Orthorhombic Au3TaSe4 from first principles

Au3TaSe4 was modelled from Au3TaSe4 (P-43m; itself a constructed crystal) by rearranging the Ta and Au atoms into a pattern of space group Imm2.

Structure relaxed by r2SCAN in the program VASP. Relaxed separately: PBEsol (VASP) and the machine-learned potential PET-OMat-S.

Computing times, on virtual CPUs of a shared Intel Xeon server
Method | k-points | One run
r2SCAN (VASP) | 5×5×5 | 4 min on 12 CPUs
PBEsol (VASP) | 5×5×5 | 4.4 min on 4 CPUs
LMBJ (VASP) | 5×5×5 | 45 min on 4 CPUs
CAM-B3LYP (VASP) | 2×2×2 | 11 min on 12 CPUs
PET-OMat-S | n/a | under 1 s on 1 CPU
One run is the wall time to compute the 16-atom cell from scratch, at fixed geometry with those k-points, plus any analysis of its bands, orbitals and charges, which differs between methods. Semilocal runs correct the energies, forces and stresses of CAM-B3LYP (VASP) for a coarse k-mesh, and a single run's time leaves them out.

An atom moved by 0.8 Å as the cell relaxed, so its bonds may not be those that it was built with. A machine-learned potential finds that this structure, once disturbed, distorts and gains at least 24 meV per atom.

Formation energy (eV/atom): r2SCAN gives −0.253, PBEsol gives −0.142, PET-OMat-S gives −0.244
Volume per atom (Å³): r2SCAN gives 29.31, PBEsol gives 25.42, PET-OMat-S gives 36.30

It has no band gap in r2SCAN.

At 0 K, PET-OMat-S finds a vibration that is very soft or unstable. In r2SCAN another ordering, of space group P-43m, lies 110 meV/atom lower.

The crystal is orthorhombic (Imm2). Its primitive cell in extended XYZ format, in Å:
16
Lattice="6.5839 0.208 5.9715 0 6.1795 6.1795 -6.5839 0.208 5.9715" pbc="T T T"
Se -4.956 1.969 7.732
Se 1.108 1.605 7.368
Se -4.956 4.627 10.39
Se 1.108 4.991 10.754
Se -1.656 4.593 7.766
Se -1.293 4.934 13.604
Se -1.656 2.003 10.356
Se -1.293 1.661 4.518
Ta -3.306 3.298 9.061
Ta 6.548 3.298 9.061
Au 3.734 3.298 9.061
Au 1.065 3.298 9.061
Au 3.034 0.211 3.878
Au 3.034 6.385 14.244
Au 3.034 4.294 12.154
Au 3.034 2.301 5.969